Relaxed crystal structures

NaScTi2O6 (C2/c), relaxed in r2SCAN:
{"group": "C2/c", "cell": {"a": 10.52, "b": 9.137, "c": 5.878, "beta": 109.66}, "sites": [["Na", "4e", 0, 0.2951, 0.25], ["Sc", "4e", 0, 0.9143, 0.25], ["Ti", "8f", 0.2882, 0.0946, 0.2318], ["O", "8f", 0.1034, 0.0879, 0.1328], ["O", "8f", 0.3538, 0.2742, 0.2733], ["O", "8f", 0.356, -0.0123, 0.0331]]}

LiLuTi2O6 (Pmc21), relaxed in r2SCAN:
{"group": "Pmc2_1", "cell": {"a": 7.489, "b": 5.185, "c": 5.466}, "sites": [["Li", "2a", 0, 0.2063, 0], ["Lu", "2b", 0.5, 0.228, 0.0552], ["Ti", "4c", 0.238, 0.2689, 0.5977], ["O", "2a", 0, 0.151, 0.6214], ["O", "2b", 0.5, 0.3603, 0.6648], ["O", "4c", 0.2125, 0.4226, 0.9458], ["O", "4c", 0.3157, 0.0555, 0.3416]]}

LiInTi2O6 (Pmc21), relaxed in r2SCAN:
{"group": "Pmc2_1", "cell": {"a": 7.55, "b": 5.147, "c": 5.389}, "sites": [["Li", "2a", 0, 0.2112, 0], ["In", "2b", 0.5, 0.225, 0.0517], ["Ti", "4c", 0.2357, 0.2698, 0.5933], ["O", "2a", 0, 0.1464, 0.6089], ["O", "2b", 0.5, 0.3741, 0.6672], ["O", "4c", 0.2037, 0.4267, 0.9319], ["O", "4c", 0.3196, 0.055, 0.3298]]}

LiScTi2O6 (Pmc21), relaxed in r2SCAN:
{"group": "Pmc2_1", "cell": {"a": 7.458, "b": 5.081, "c": 5.357}, "sites": [["Li", "2a", 0, 0.2093, 0], ["Sc", "2b", 0.5, 0.2283, 0.0421], ["Ti", "4c", 0.241, 0.268, 0.5944], ["O", "2a", 0, 0.1514, 0.6103], ["O", "2b", 0.5, 0.3789, 0.6697], ["O", "4c", 0.2135, 0.4143, 0.9456], ["O", "4c", 0.3255, 0.0578, 0.3279]]}

CaBeTi2O6 (Pmc21), relaxed in r2SCAN:
{"group": "Pmc2_1", "cell": {"a": 7.4, "b": 4.968, "c": 5.587}, "sites": [["Be", "2a", 0, 0.2263, 0], ["Ca", "2b", 0.5, 0.2234, 0.0563], ["Ti", "4c", 0.2401, 0.2553, 0.5954], ["O", "2a", 0, 0.0777, 0.6148], ["O", "2b", 0.5, 0.3405, 0.6545], ["O", "4c", 0.1751, 0.4129, 0.9581], ["O", "4c", 0.3015, 0.0604, 0.3394]]}

LiLuTi2O6 (Pnma), relaxed in r2SCAN:
{"group": "Pnma", "cell": {"a": 11.023, "b": 7.28, "c": 5.015}, "sites": [["Lu", "4c", 0.4343, 0.25, 0.0485], ["Li", "4c", 0.19, 0.25, 0.5842], ["Ti", "8d", 0.3655, 0.5142, 0.5516], ["O", "8d", 0.2811, 0.4318, 0.8879], ["O", "8d", 0.5309, 0.4476, 0.7463], ["O", "4c", 0.6107, 0.25, 0.2762], ["O", "4c", 0.3561, 0.25, 0.456]]}
